Relaxed structures from a DFT study of these cases:
- HfCl4 adsorbed on a full inhibitor layer of butylphosphonic acid (bound by BuPO3H2 → PC4H10O3* + ½ H2; 5.6 per nm²) on bare TiN(100)
- the reaction [C4H9O3P]H* + HfCl4 → [C4H9O3P]HfCl3* + HCl at a full inhibitor layer of butylphosphonic acid (bound by BuPO3H2 → PC4H10O3* + ½ H2; 5.6 per nm²) on bare TiN(100)
- the reaction HfCl4 → HfCl3* + Cl* at a full inhibitor layer of butylphosphonic acid (bound by BuPO3H2 → PC4H10O3* + ½ H2; 5.6 per nm²) on bare TiN(100)
- HfCl4 adsorbed on a full inhibitor layer of butylphosphonic acid (bound by BuPO3H2 → PC4H10O3* + ½ H2; 5.6 per nm²), less one molecule per cell, on bare TiN(100)
- the reaction [C4H9O3P]H* + HfCl4 → [C4H9O3P]HfCl3* + HCl at a full inhibitor layer of butylphosphonic acid (bound by BuPO3H2 → PC4H10O3* + ½ H2; 5.6 per nm²), less one molecule per cell, on bare TiN(100)

They can include metastable forms and reference structures, such as a clean host or a free molecule. Learned potentials proposed many of the starting structures, and made any amorphous part.

A slab (C36Cl4H90HfN80O27P9Ti80), relaxed in r2SCAN+rVV10 with the first 80 atoms held:
327
Lattice="13.3585 0 0 0 13.3585 0 0 0 30" pbc="T T F"
N 0 0 6
N 6.679 0 6
Ti 4.676 0.668 6
Ti 11.355 0.668 6
N 2.672 1.336 6
N 9.351 1.336 6
Ti 0.668 2.004 6
Ti 7.347 2.004 6
N 5.343 2.672 6
N 12.023 2.672 6
Ti 3.34 3.34 6
Ti 10.019 3.34 6
N 1.336 4.008 6
N 8.015 4.008 6
Ti 6.011 4.676 6
Ti 12.691 4.676 6
N 4.008 5.343 6
N 10.687 5.343 6
Ti 2.004 6.011 6
Ti 8.683 6.011 6
N 0 6.679 6
N 6.679 6.679 6
Ti 4.676 7.347 6
Ti 11.355 7.347 6
N 2.672 8.015 6
N 9.351 8.015 6
Ti 0.668 8.683 6
Ti 7.347 8.683 6
N 5.343 9.351 6
N 12.023 9.351 6
Ti 3.34 10.019 6
Ti 10.019 10.019 6
N 1.336 10.687 6
N 8.015 10.687 6
Ti 6.011 11.355 6
Ti 12.691 11.355 6
N 4.008 12.023 6
N 10.687 12.023 6
Ti 2.004 12.691 6
Ti 8.683 12.691 6
Ti 0 0 8.112
Ti 6.679 0 8.112
N 4.676 0.668 8.112
N 11.355 0.668 8.112
Ti 2.672 1.336 8.112
Ti 9.351 1.336 8.112
N 0.668 2.004 8.112
N 7.347 2.004 8.112
Ti 5.343 2.672 8.112
Ti 12.023 2.672 8.112
N 3.34 3.34 8.112
N 10.019 3.34 8.112
Ti 1.336 4.008 8.112
Ti 8.015 4.008 8.112
N 6.011 4.676 8.112
N 12.691 4.676 8.112
Ti 4.008 5.343 8.112
Ti 10.687 5.343 8.112
N 2.004 6.011 8.112
N 8.683 6.011 8.112
Ti 0 6.679 8.112
Ti 6.679 6.679 8.112
N 4.676 7.347 8.112
N 11.355 7.347 8.112
Ti 2.672 8.015 8.112
Ti 9.351 8.015 8.112
N 0.668 8.683 8.112
N 7.347 8.683 8.112
Ti 5.343 9.351 8.112
Ti 12.023 9.351 8.112
N 3.34 10.019 8.112
N 10.019 10.019 8.112
Ti 1.336 10.687 8.112
Ti 8.015 10.687 8.112
N 6.011 11.355 8.112
N 12.691 11.355 8.112
Ti 4.008 12.023 8.112
Ti 10.687 12.023 8.112
N 2.004 12.691 8.112
N 8.683 12.691 8.112
Ti 4.676 0.674 10.235
Ti 11.355 0.661 10.225
Ti 0.667 2.008 10.231
Ti 7.352 2.006 10.225
Ti 3.338 3.335 10.226
Ti 10.019 3.34 10.223
N 8.013 4.004 10.25
Ti 6 4.658 10.223
Ti 12.685 4.673 10.225
N 4.002 5.343 10.249
N 10.689 5.345 10.247
Ti 1.995 6.015 10.237
Ti 8.693 5.985 10.211
N 6.679 6.68 10.232
Ti 11.376 7.347 10.221
Ti 4.656 7.35 10.216
N 9.351 8.015 10.233
Ti 0.678 8.683 10.226
Ti 7.334 8.712 10.216
Ti 3.349 10.023 10.239
Ti 10.027 10.038 10.214
Ti 6.015 11.352 10.225
Ti 12.694 11.359 10.229
Ti 2.008 12.688 10.226
Ti 8.678 12.686 10.23
N 0.003 0.002 10.259
N 6.679 0.001 10.259
N 2.671 1.335 10.26
N 9.352 1.333 10.259
N 5.344 2.668 10.258
N 12.021 2.669 10.259
N 1.334 4.01 10.258
N 0.003 6.679 10.26
N 2.671 8.018 10.261
N 5.341 9.351 10.255
N 12.028 9.353 10.252
N 1.34 10.687 10.26
N 8.018 10.69 10.261
N 4.012 12.025 10.263
N 10.688 12.027 10.257
Ti 6.683 6.679 12.21
Ti 9.345 8.012 12.209
N 11.36 0.65 12.286
N 4.67 0.688 12.312
N 0.657 2.021 12.307
N 7.354 1.992 12.292
N 3.343 3.328 12.295
N 10.008 3.355 12.294
N 6.003 4.7 12.305
N 12.69 4.663 12.29
Ti 3.997 5.342 12.338
Ti 10.667 5.347 12.349
N 1.994 6.03 12.326
N 8.674 6.027 12.33
N 4.69 7.326 12.287
N 11.332 7.368 12.299
N 0.675 8.668 12.29
N 7.36 8.667 12.34
Ti 12.027 9.358 12.345
N 3.345 10.033 12.327
N 10.026 9.992 12.279
N 6.024 11.334 12.288
N 12.687 11.37 12.305
N 2.014 12.675 12.29
N 8.677 12.703 12.306
Ti -0.001 0 12.363
Ti 6.69 0 12.379
Ti 2.679 1.342 12.382
Ti 9.347 1.341 12.366
Ti 5.352 2.682 12.365
Ti 12.024 2.673 12.382
Ti 1.327 4.016 12.357
Ti 8.02 4.023 12.371
Ti 13.352 6.685 12.386
Ti 2.685 8.018 12.369
Ti 5.367 9.34 12.381
Ti 1.348 10.685 12.379
Ti 8.012 10.667 12.407
Ti 4.011 12.024 12.37
Ti 10.688 12.018 12.386
O 2.483 1.224 14.363
O 9.537 1.423 14.438
O 11.829 2.537 14.357
O 7.873 3.941 14.354
O 3.811 5.212 14.408
O 10.8 5.412 14.406
O 13.071 6.608 14.37
O 5.266 9.162 14.379
O 12.229 9.468 14.433
O 1.173 10.554 14.363
O 8.234 10.707 14.412
O 10.513 11.863 14.356
O 6.517 13.245 14.354
O 0.198 0.09 14.452
O 5.572 2.827 14.463
O 1.498 4.13 14.453
O 2.944 8.097 14.48
O 4.223 12.14 14.462
P 1.301 0.827 15.231
P 10.645 2.142 15.227
P 6.65 3.647 15.2
H 5.151 5.164 15.154
P 11.829 6.254 15.172
H 11.51 8.37 15.173
P 4.062 8.831 15.244
P 13.345 10.171 15.227
P 9.311 11.446 15.199
P 5.335 12.877 15.234
H 8.884 0.183 15.278
H 4.969 1.631 15.302
H 0.837 2.913 15.304
H 10.153 4.22 15.306
P 2.575 4.863 15.252
H 2.271 6.983 15.292
H 3.639 10.937 15.289
H 12.928 12.261 15.317
O 11.106 7.567 15.646
O 6.011 5.012 15.662
O 4.794 0.836 15.892
O 0.73 2.125 15.908
O 10.094 3.435 15.92
O 2.034 6.189 15.877
O 3.496 10.141 15.889
O 12.794 11.466 15.916
O 8.753 12.752 15.875
H 0.631 8.142 16.235
H 11.292 0.132 16.277
H 12.553 4.365 16.338
H 4.817 6.872 16.348
H 9.977 9.445 16.267
H 6.044 10.899 16.302
H 1.987 12.198 16.3
H 7.436 1.796 16.372
H 3.228 2.881 16.36
C 11.162 1.158 16.628
C 0.501 9.16 16.611
C 9.826 10.471 16.607
C 5.866 11.921 16.649
C 1.843 13.226 16.642
C 7.18 2.813 16.693
C 3.082 3.915 16.683
C 12.345 5.394 16.652
C 4.63 7.898 16.668
H 2.833 0.268 16.872
H 12.154 1.541 16.881
H 4.068 4.308 16.949
H 13.309 5.837 16.917
H 5.615 8.322 16.895
H 1.497 9.536 16.862
H 10.805 10.872 16.882
H 6.844 12.342 16.889
H 8.123 3.289 16.967
H 9.252 0.858 17.606
H 5.259 2.382 17.605
H 10.398 5.088 17.559
H 11.98 8.771 17.616
H 7.955 9.986 17.581
H 1.166 3.63 17.653
H 2.744 7.555 17.665
H 3.981 11.561 17.661
H 13.314 12.91 17.66
C 8.895 10.495 17.817
C 10.254 1.205 17.858
C 6.234 2.779 17.891
C 2.165 3.991 17.905
C 11.4 5.411 17.85
C 3.743 7.921 17.912
C 12.966 9.177 17.852
C 4.969 11.962 17.887
C 0.958 13.27 17.889
H 8.639 11.53 18.064
H 0.857 0.947 18.231
H 10.155 2.239 18.202
H 2.06 5.035 18.218
H 11.303 6.434 18.229
H 12.814 10.211 18.182
H 4.831 13.003 18.199
H 6.075 3.799 18.261
H 3.627 8.952 18.263
H 12.109 3.499 18.512
H 7.03 0.915 18.591
H 4.509 6.049 18.635
H 0.43 7.352 18.635
H 1.713 11.401 18.628
H 10.979 12.685 18.599
H 2.903 2.14 18.701
H 5.781 10.144 18.689
H 9.803 8.804 18.783
C 11.93 4.491 18.945
C 10.813 0.341 18.982
C 6.809 1.907 19.004
C 4.323 7.057 19.027
C 0.228 8.371 18.989
C 9.545 9.84 19.029
C 5.584 11.167 19.032
C 1.548 12.418 19.007
C 2.724 3.163 19.055
Cl 8.107 6.443 19.221
H 1.205 8.799 19.239
H 10.494 10.346 19.242
H 11.8 0.719 19.27
H 7.772 2.319 19.327
H 3.706 3.558 19.337
H 12.909 4.855 19.277
H 5.304 7.453 19.315
H 6.563 11.594 19.276
H 2.538 12.804 19.27
H 10.017 3.99 19.833
H 4.94 1.287 19.913
H 8.921 13.249 19.939
H 0.84 2.698 20.025
H 2.432 6.59 19.98
H 11.742 7.869 20.018
H 13.049 11.94 20.022
C 10.999 4.363 20.139
H 7.711 9.371 20.092
H 3.751 10.664 20.08
C 9.905 0.288 20.201
C 5.883 1.759 20.202
C 3.418 6.977 20.249
C 12.715 8.317 20.235
C 1.813 3.131 20.273
C 8.665 9.876 20.269
C 4.722 11.122 20.285
C 0.672 12.362 20.251
H 9.751 1.286 20.621
H 5.643 2.729 20.642
H 10.865 5.335 20.621
H 12.53 9.32 20.631
H 8.433 10.902 20.563
H 0.512 0.003 20.665
H 1.636 4.138 20.66
H 3.274 7.963 20.698
H 4.536 12.127 20.674
H 11.396 3.68 20.895
H 6.339 1.145 20.982
H 3.838 6.323 21.015
H 13.184 7.728 21.026
H 1.128 11.747 21.03
H 10.325 13.014 20.987
H 2.248 2.537 21.079
H 9.161 9.404 21.121
H 5.204 10.543 21.075
Hf 8.069 6.394 21.53
Cl 7.686 4.224 22.193
Cl 6.302 7.656 22.293
Cl 9.989 7.137 22.58

A slab (C36H90N80O27P9Ti80), relaxed in r2SCAN+rVV10 with the first 80 atoms held:
322
Lattice="13.3585 0 0 0 13.3585 0 0 0 30" pbc="T T F"
N 0 0 6
N 6.679 0 6
Ti 4.676 0.668 6
Ti 11.355 0.668 6
N 2.672 1.336 6
N 9.351 1.336 6
Ti 0.668 2.004 6
Ti 7.347 2.004 6
N 5.343 2.672 6
N 12.023 2.672 6
Ti 3.34 3.34 6
Ti 10.019 3.34 6
N 1.336 4.008 6
N 8.015 4.008 6
Ti 6.011 4.676 6
Ti 12.691 4.676 6
N 4.008 5.343 6
N 10.687 5.343 6
Ti 2.004 6.011 6
Ti 8.683 6.011 6
N 0 6.679 6
N 6.679 6.679 6
Ti 4.676 7.347 6
Ti 11.355 7.347 6
N 2.672 8.015 6
N 9.351 8.015 6
Ti 0.668 8.683 6
Ti 7.347 8.683 6
N 5.343 9.351 6
N 12.023 9.351 6
Ti 3.34 10.019 6
Ti 10.019 10.019 6
N 1.336 10.687 6
N 8.015 10.687 6
Ti 6.011 11.355 6
Ti 12.691 11.355 6
N 4.008 12.023 6
N 10.687 12.023 6
Ti 2.004 12.691 6
Ti 8.683 12.691 6
Ti 0 0 8.112
Ti 6.679 0 8.112
N 4.676 0.668 8.112
N 11.355 0.668 8.112
Ti 2.672 1.336 8.112
Ti 9.351 1.336 8.112
N 0.668 2.004 8.112
N 7.347 2.004 8.112
Ti 5.343 2.672 8.112
Ti 12.023 2.672 8.112
N 3.34 3.34 8.112
N 10.019 3.34 8.112
Ti 1.336 4.008 8.112
Ti 8.015 4.008 8.112
N 6.011 4.676 8.112
N 12.691 4.676 8.112
Ti 4.008 5.343 8.112
Ti 10.687 5.343 8.112
N 2.004 6.011 8.112
N 8.683 6.011 8.112
Ti 0 6.679 8.112
Ti 6.679 6.679 8.112
N 4.676 7.347 8.112
N 11.355 7.347 8.112
Ti 2.672 8.015 8.112
Ti 9.351 8.015 8.112
N 0.668 8.683 8.112
N 7.347 8.683 8.112
Ti 5.343 9.351 8.112
Ti 12.023 9.351 8.112
N 3.34 10.019 8.112
N 10.019 10.019 8.112
Ti 1.336 10.687 8.112
Ti 8.015 10.687 8.112
N 6.011 11.355 8.112
N 12.691 11.355 8.112
Ti 4.008 12.023 8.112
Ti 10.687 12.023 8.112
N 2.004 12.691 8.112
N 8.683 12.691 8.112
Ti 4.676 0.674 10.235
Ti 11.354 0.662 10.226
Ti 0.666 2.008 10.232
Ti 7.352 2.006 10.226
Ti 3.337 3.335 10.226
Ti 10.019 3.34 10.224
N 8.012 4.004 10.25
Ti 5.999 4.658 10.223
Ti 12.685 4.672 10.225
N 10.689 5.344 10.247
Ti 1.995 6.015 10.238
Ti 8.694 5.985 10.212
N 6.679 6.68 10.233
Ti 4.656 7.35 10.217
Ti 11.376 7.346 10.221
N 9.351 8.015 10.234
Ti 0.679 8.683 10.226
Ti 7.334 8.712 10.216
N 12.028 9.353 10.25
Ti 3.35 10.023 10.238
Ti 10.026 10.037 10.214
Ti 6.014 11.353 10.224
Ti 12.694 11.36 10.228
Ti 2.008 12.689 10.226
Ti 8.678 12.687 10.23
N 0.003 0.002 10.258
N 6.679 0.001 10.259
N 2.671 1.335 10.26
N 9.351 1.334 10.261
N 5.343 2.668 10.257
N 12.021 2.669 10.26
N 1.334 4.01 10.258
N 4.002 5.343 10.25
N 0.003 6.679 10.259
N 2.671 8.018 10.261
N 5.341 9.351 10.254
N 1.341 10.687 10.259
N 8.018 10.69 10.259
N 4.012 12.026 10.263
N 10.688 12.027 10.256
Ti 6.683 6.679 12.21
Ti 9.346 8.012 12.21
N 11.359 0.649 12.288
N 4.669 0.688 12.312
N 0.656 2.022 12.308
N 7.353 1.992 12.293
N 3.342 3.329 12.296
N 10.007 3.353 12.296
N 6.002 4.7 12.306
N 12.689 4.661 12.288
Ti 3.997 5.342 12.34
Ti 10.667 5.345 12.348
N 1.994 6.03 12.325
N 8.674 6.027 12.332
N 4.69 7.326 12.287
N 11.333 7.367 12.3
N 0.677 8.668 12.29
N 7.36 8.667 12.339
Ti 12.03 9.36 12.34
N 3.346 10.034 12.326
N 10.027 9.992 12.279
N 6.024 11.335 12.287
N 12.687 11.371 12.304
N 2.014 12.676 12.29
N 8.677 12.704 12.304
Ti 6.69 0.001 12.38
Ti 13.356 0 12.363
Ti 2.677 1.342 12.383
Ti 9.346 1.341 12.371
Ti 5.35 2.682 12.362
Ti 12.023 2.671 12.386
Ti 1.326 4.016 12.358
Ti 8.019 4.022 12.371
Ti 13.352 6.684 12.384
Ti 2.684 8.019 12.368
Ti 5.367 9.342 12.378
Ti 1.35 10.687 12.377
Ti 8.01 10.667 12.402
Ti 4.012 12.025 12.371
Ti 10.687 12.019 12.384
O 2.478 1.227 14.364
O 9.533 1.418 14.449
O 11.825 2.531 14.362
O 7.869 3.94 14.356
O 3.805 5.212 14.413
O 10.806 5.394 14.404
O 13.076 6.598 14.371
O 5.267 9.168 14.376
O 12.241 9.472 14.423
O 1.179 10.565 14.364
O 8.222 10.715 14.402
O 10.508 11.863 14.355
O 6.518 13.249 14.358
O 0.195 0.092 14.453
O 5.564 2.826 14.456
O 1.491 4.134 14.454
O 2.945 8.103 14.478
O 4.225 12.139 14.464
H 11.521 8.38 15.123
P 1.296 0.831 15.233
P 10.645 2.136 15.236
P 6.644 3.64 15.196
H 5.144 5.154 15.159
P 11.822 6.26 15.16
P 4.065 8.833 15.242
P 13.35 10.178 15.224
P 9.308 11.436 15.194
P 5.334 12.881 15.236
H 8.881 0.167 15.31
H 4.956 1.632 15.298
H 0.822 2.916 15.307
H 10.158 4.213 15.317
P 2.566 4.87 15.255
H 2.264 6.989 15.291
H 3.642 10.938 15.296
H 12.921 12.264 15.315
O 11.084 7.582 15.58
O 6.004 5 15.666
O 4.787 0.839 15.891
O 0.724 2.127 15.911
O 10.099 3.43 15.934
O 2.025 6.198 15.876
O 3.503 10.14 15.896
O 12.785 11.467 15.912
O 8.76 12.73 15.9
H 10.073 9.437 16.141
H 0.641 8.151 16.234
H 11.296 0.126 16.277
H 4.817 6.867 16.33
H 6.036 10.907 16.312
H 1.991 12.204 16.299
H 7.391 1.766 16.356
H 3.199 2.89 16.383
H 12.481 4.407 16.444
C 11.16 1.148 16.637
C 0.506 9.169 16.608
C 9.814 10.409 16.56
C 1.838 13.23 16.644
C 7.167 2.789 16.681
C 3.059 3.928 16.696
C 12.283 5.456 16.689
C 4.643 7.892 16.656
C 5.866 11.931 16.656
H 2.825 0.277 16.879
H 12.147 1.534 16.901
H 8.126 3.238 16.948
H 5.635 8.309 16.869
H 1.5 9.548 16.862
H 10.735 10.852 16.946
H 6.848 12.347 16.89
H 4.045 4.316 16.968
H 13.239 5.898 16.983
H 7.88 9.771 17.281
H 10.268 5.268 17.464
H 9.227 0.884 17.585
H 5.243 2.408 17.61
H 1.123 3.683 17.641
H 11.991 8.752 17.609
H 2.774 7.561 17.688
C 8.795 10.221 17.681
H 3.989 11.568 17.677
H 13.311 12.891 17.657
C 11.258 5.571 17.816
C 12.966 9.184 17.846
C 10.24 1.176 17.86
C 6.231 2.779 17.887
C 2.126 4.023 17.905
C 3.78 7.919 17.916
C 4.974 11.98 17.896
C 0.95 13.264 17.889
H 11.172 6.619 18.119
H 8.515 11.194 18.097
H 0.833 0.94 18.23
H 2.037 5.071 18.214
H 12.786 10.219 18.157
H 4.825 13.023 18.196
H 10.181 2.196 18.253
H 6.1 3.802 18.259
H 9.678 8.383 18.343
H 3.678 8.951 18.27
H 10.882 12.593 18.514
H 6.946 0.885 18.587
H 4.504 6.03 18.637
H 1.726 11.405 18.631
H 2.812 2.161 18.724
H 11.84 3.694 18.676
H 0.465 7.392 18.67
H 5.811 10.182 18.715
C 9.366 9.336 18.785
C 10.747 0.234 18.947
C 6.795 1.893 18.993
C 11.644 4.719 19.017
C 4.378 7.051 19.018
C 0.242 8.415 18.999
C 5.596 11.203 19.05
C 1.549 12.421 19.009
C 2.646 3.189 19.069
H 1.21 8.868 19.241
H 10.277 9.805 19.175
H 11.742 0.559 19.27
H 7.79 2.254 19.273
H 5.386 7.41 19.256
H 6.568 11.646 19.298
H 2.534 12.819 19.271
H 3.628 3.567 19.374
H 12.59 5.085 19.435
H 7.489 8.581 19.569
H 9.63 4.304 19.694
C 8.395 9.078 19.927
H 8.83 13.138 19.853
H 4.923 1.414 19.978
H 0.722 2.783 19.983
H 11.773 7.883 20.042
H 13.057 11.918 20.024
C 9.817 0.146 20.148
C 10.566 4.708 20.091
H 2.526 6.636 20.067
H 3.758 10.69 20.083
C 5.908 1.816 20.227
C 12.728 8.374 20.245
C 1.699 3.187 20.261
C 3.525 7.027 20.279
C 4.723 11.157 20.295
C 0.673 12.357 20.252
H 8.092 10.011 20.41
H 10.36 5.719 20.453
H 9.677 1.126 20.612
H 1.54 4.201 20.636
H 12.51 9.383 20.605
H 5.758 2.805 20.668
H 3.403 8.034 20.688
H 8.844 8.438 20.69
H 4.525 12.163 20.676
H 0.496 13.356 20.66
H 10.857 4.099 20.95
H 10.212 12.828 20.909
H 6.349 1.173 20.992
H 1.138 11.754 21.035
H 2.091 2.585 21.083
H 3.971 6.403 21.055
H 13.217 7.831 21.057
H 5.202 10.586 21.094

A slab (C36Cl4H90HfN80O27P9Ti80), relaxed in r2SCAN+rVV10 with the first 80 atoms held:
327
Lattice="13.3585 0 0 0 13.3585 0 0 0 30" pbc="T T F"
N 0 0 6
N 6.679 0 6
Ti 4.676 0.668 6
Ti 11.355 0.668 6
N 2.672 1.336 6
N 9.351 1.336 6
Ti 0.668 2.004 6
Ti 7.347 2.004 6
N 5.343 2.672 6
N 12.023 2.672 6
Ti 3.34 3.34 6
Ti 10.019 3.34 6
N 1.336 4.008 6
N 8.015 4.008 6
Ti 6.011 4.676 6
Ti 12.691 4.676 6
N 4.008 5.343 6
N 10.687 5.343 6
Ti 2.004 6.011 6
Ti 8.683 6.011 6
N 0 6.679 6
N 6.679 6.679 6
Ti 4.676 7.347 6
Ti 11.355 7.347 6
N 2.672 8.015 6
N 9.351 8.015 6
Ti 0.668 8.683 6
Ti 7.347 8.683 6
N 5.343 9.351 6
N 12.023 9.351 6
Ti 3.34 10.019 6
Ti 10.019 10.019 6
N 1.336 10.687 6
N 8.015 10.687 6
Ti 6.011 11.355 6
Ti 12.691 11.355 6
N 4.008 12.023 6
N 10.687 12.023 6
Ti 2.004 12.691 6
Ti 8.683 12.691 6
Ti 0 0 8.112
Ti 6.679 0 8.112
N 4.676 0.668 8.112
N 11.355 0.668 8.112
Ti 2.672 1.336 8.112
Ti 9.351 1.336 8.112
N 0.668 2.004 8.112
N 7.347 2.004 8.112
Ti 5.343 2.672 8.112
Ti 12.023 2.672 8.112
N 3.34 3.34 8.112
N 10.019 3.34 8.112
Ti 1.336 4.008 8.112
Ti 8.015 4.008 8.112
N 6.011 4.676 8.112
N 12.691 4.676 8.112
Ti 4.008 5.343 8.112
Ti 10.687 5.343 8.112
N 2.004 6.011 8.112
N 8.683 6.011 8.112
Ti 0 6.679 8.112
Ti 6.679 6.679 8.112
N 4.676 7.347 8.112
N 11.355 7.347 8.112
Ti 2.672 8.015 8.112
Ti 9.351 8.015 8.112
N 0.668 8.683 8.112
N 7.347 8.683 8.112
Ti 5.343 9.351 8.112
Ti 12.023 9.351 8.112
N 3.34 10.019 8.112
N 10.019 10.019 8.112
Ti 1.336 10.687 8.112
Ti 8.015 10.687 8.112
N 6.011 11.355 8.112
N 12.691 11.355 8.112
Ti 4.008 12.023 8.112
Ti 10.687 12.023 8.112
N 2.004 12.691 8.112
N 8.683 12.691 8.112
Ti 4.675 0.673 10.224
Ti 11.357 0.661 10.221
Ti 0.668 2.01 10.229
Ti 7.353 2.003 10.228
Ti 3.34 3.339 10.228
Ti 10.024 3.337 10.231
Ti 6.004 4.672 10.226
Ti 12.693 4.673 10.229
Ti 2.001 6.012 10.242
N 6.678 6.681 10.218
Ti 4.671 7.345 10.228
Ti 11.367 7.354 10.228
N 9.352 8.017 10.219
Ti 0.669 8.676 10.231
Ti 7.341 8.699 10.214
Ti 3.335 10.019 10.228
Ti 10.02 10.023 10.224
Ti 6.015 11.351 10.219
Ti 12.691 11.352 10.23
Ti 2.005 12.686 10.221
Ti 8.683 12.691 10.223
N 0.003 0 10.255
N 6.679 0 10.254
N 2.671 1.336 10.255
N 9.353 1.336 10.252
N 5.347 2.671 10.251
N 12.024 2.671 10.254
N 1.338 4.01 10.26
N 8.017 4.009 10.254
N 4.004 5.342 10.261
N 10.687 5.345 10.256
Ti 8.682 6.012 10.257
N 0.001 6.675 10.265
N 2.67 8.014 10.261
N 5.338 9.352 10.255
N 12.025 9.353 10.264
N 1.334 10.684 10.259
N 8.017 10.691 10.263
N 4.01 12.023 10.253
N 10.688 12.023 10.257
N 11.362 0.647 12.272
N 4.669 0.685 12.295
Ti 9.35 1.348 12.348
N 0.664 2.019 12.3
N 7.368 2 12.312
Ti 5.366 2.678 12.342
N 3.35 3.325 12.299
N 10.013 3.357 12.316
Ti 8.018 4.016 12.317
N 6.01 4.681 12.301
N 12.681 4.653 12.308
Ti 10.678 5.349 12.309
N 2.002 6.022 12.338
Ti 6.674 6.677 12.264
N 4.672 7.334 12.28
N 11.35 7.357 12.297
Ti 9.352 8.02 12.271
N 0.67 8.661 12.299
N 7.339 8.703 12.281
N 3.33 10.033 12.301
N 10.029 10.017 12.272
N 6.019 11.335 12.28
N 12.683 11.367 12.315
Ti 3.999 12.024 12.348
N 2.012 12.675 12.281
N 8.675 12.709 12.288
Ti 0.004 0.002 12.353
Ti 6.685 0.003 12.366
Ti 2.684 1.345 12.371
Ti 12.027 2.676 12.37
Ti 1.335 4.015 12.367
Ti 4.008 5.325 12.371
N 8.685 6.01 12.402
Ti 13.34 6.668 12.387
Ti 2.676 8.008 12.372
Ti 12.034 9.349 12.38
Ti 5.353 9.356 12.386
Ti 1.34 10.683 12.385
Ti 8.004 10.687 12.423
Ti 10.689 12.014 12.395
O 11.877 2.462 14.342
O 6.471 13.222 14.34
O 0.224 0.104 14.43
O 2.503 1.233 14.355
O 9.551 1.416 14.422
O 5.665 2.746 14.414
O 13.061 6.456 14.383
O 5.155 9.274 14.365
O 1.178 10.569 14.361
O 8.201 10.823 14.418
O 10.492 11.912 14.359
O 4.182 12.106 14.422
O 1.525 4.117 14.461
O 3.871 5.132 14.474
O 2.894 8.108 14.471
O 12.272 9.42 14.497
Cl 9.311 8.198 14.648
O 7.841 4.128 14.664
Cl 6.574 6.809 14.669
O 10.651 5.669 14.758
H 8.851 0.266 15.241
P 1.321 0.837 15.223
P 10.718 2.028 15.211
P 3.985 8.871 15.25
P 9.286 11.535 15.223
H 12.958 12.305 15.245
P 5.298 12.811 15.209
H 4.815 1.524 15.272
H 0.852 2.925 15.298
P 2.606 4.824 15.287
H 2.278 6.955 15.298
P 0.001 10.204 15.254
H 3.538 10.952 15.28
P 6.639 3.408 15.37
P 11.988 6.202 15.406
H 5.215 4.944 15.527
Hf 8.689 5.975 15.546
H 11.723 8.303 15.509
O 4.727 0.756 15.888
O 0.743 2.129 15.895
O 10.243 3.36 15.87
O 2.078 6.165 15.899
O 3.406 10.172 15.898
O 12.781 11.527 15.858
O 8.709 12.851 15.857
H 7.088 1.264 16.2
O 5.871 4.531 16.158
O 11.639 7.532 16.152
H 11.371 13.351 16.246
H 6.008 10.827 16.264
H 1.99 12.205 16.304
H 3.22 2.836 16.408
H 4.632 6.894 16.363
H 12.224 4.123 16.514
H 0.706 8.287 16.481
H 10.083 9.649 16.455
C 11.243 1.016 16.596
C 7.163 2.257 16.638
C 5.841 11.85 16.616
C 1.86 13.237 16.635
H 9.808 3.402 16.749
C 3.046 3.863 16.741
C 12.533 5.142 16.736
H 0.258 5.177 16.675
C 4.532 7.932 16.676
C 0.558 9.341 16.728
C 9.853 10.685 16.698
H 2.857 0.27 16.847
H 12.236 1.41 16.824
H 8.212 2.428 16.846
H 6.828 12.259 16.838
H 5.552 8.28 16.876
H 1.549 9.765 16.904
H 10.805 11.177 16.913
H 4.017 4.252 17.047
Cl 8.1 7.561 17.33
H 9.408 0.601 17.67
Cl 8.82 4.742 17.737
H 2.677 7.651 17.747
H 8.005 10.231 17.714
H 3.968 11.518 17.656
H 0.021 12.882 17.712
H 5.32 2.098 17.756
H 1.187 3.418 17.761
C 10.379 1.055 17.861
C 6.363 2.36 17.942
C 3.693 7.994 17.949
H 12.097 9.014 17.862
C 8.948 10.738 17.926
C 4.966 11.899 17.87
C 1.007 13.304 17.901
C 2.146 3.888 17.976
C 13.067 9.496 17.992
C 12.087 5.593 18.14
H 11.104 6.068 18.118
H 0.862 0.991 18.193
H 10.193 2.09 18.174
H 12.873 10.557 18.177
H 8.71 11.779 18.172
H 4.849 12.94 18.189
H 6.378 3.392 18.299
H 1.947 4.925 18.269
H 3.618 9.025 18.308
H 12.781 6.363 18.488
H 7.035 0.431 18.633
H 4.46 6.101 18.607
H 5.772 10.067 18.654
H 1.881 11.52 18.704
H 11.297 12.668 18.707
H 3.072 2.134 18.797
H 11.311 3.713 18.802
H 9.95 9.07 18.82
C 11.058 0.333 19.018
C 6.937 1.452 19.02
C 4.317 7.106 19.023
H 0.75 7.882 18.955
C 5.58 11.088 19.005
C 1.671 12.542 19.042
C 2.826 3.151 19.127
H 13.014 3.93 19.143
C 12.052 4.445 19.137
C 9.623 10.07 19.121
H 12.017 0.817 19.23
C 0.405 8.89 19.207
H 7.951 1.786 19.258
H 3.784 3.636 19.347
H 5.323 7.472 19.256
H 6.56 11.504 19.255
H 2.647 12.991 19.256
H 1.313 9.461 19.434
H 10.531 10.628 19.378
H 5.076 1.097 20.076
H 2.485 6.618 20.08
H 7.843 9.347 20.115
H 3.739 10.596 20.051
H 13.23 12.021 20.133
H 9.259 13.156 20.106
H 1.052 2.538 20.219
H 11.984 8.211 20.239
C 10.213 0.298 20.283
C 6.09 1.45 20.284
C 3.481 7.018 20.292
C 8.724 9.952 20.342
C 4.715 11.044 20.257
C 0.838 12.495 20.314
C 1.981 3.087 20.391
C 12.867 8.824 20.435
C 11.709 4.912 20.543
H 9.997 1.309 20.64
H 10.738 5.413 20.559
H 0.646 0.141 20.7
H 6.007 2.457 20.7
H 1.712 4.088 20.738
H 12.518 9.818 20.726
H 8.379 10.931 20.686
H 4.539 12.047 20.653
H 3.349 8.001 20.75
H 12.455 5.622 20.912
H 3.951 6.364 21.031
H 5.193 10.455 21.044
H 6.518 0.803 21.053
H 1.346 11.929 21.097
H 10.726 13.121 21.085
H 2.517 2.585 21.2
H 11.669 4.076 21.244
H 9.251 9.477 21.173
H 0.035 8.394 21.289
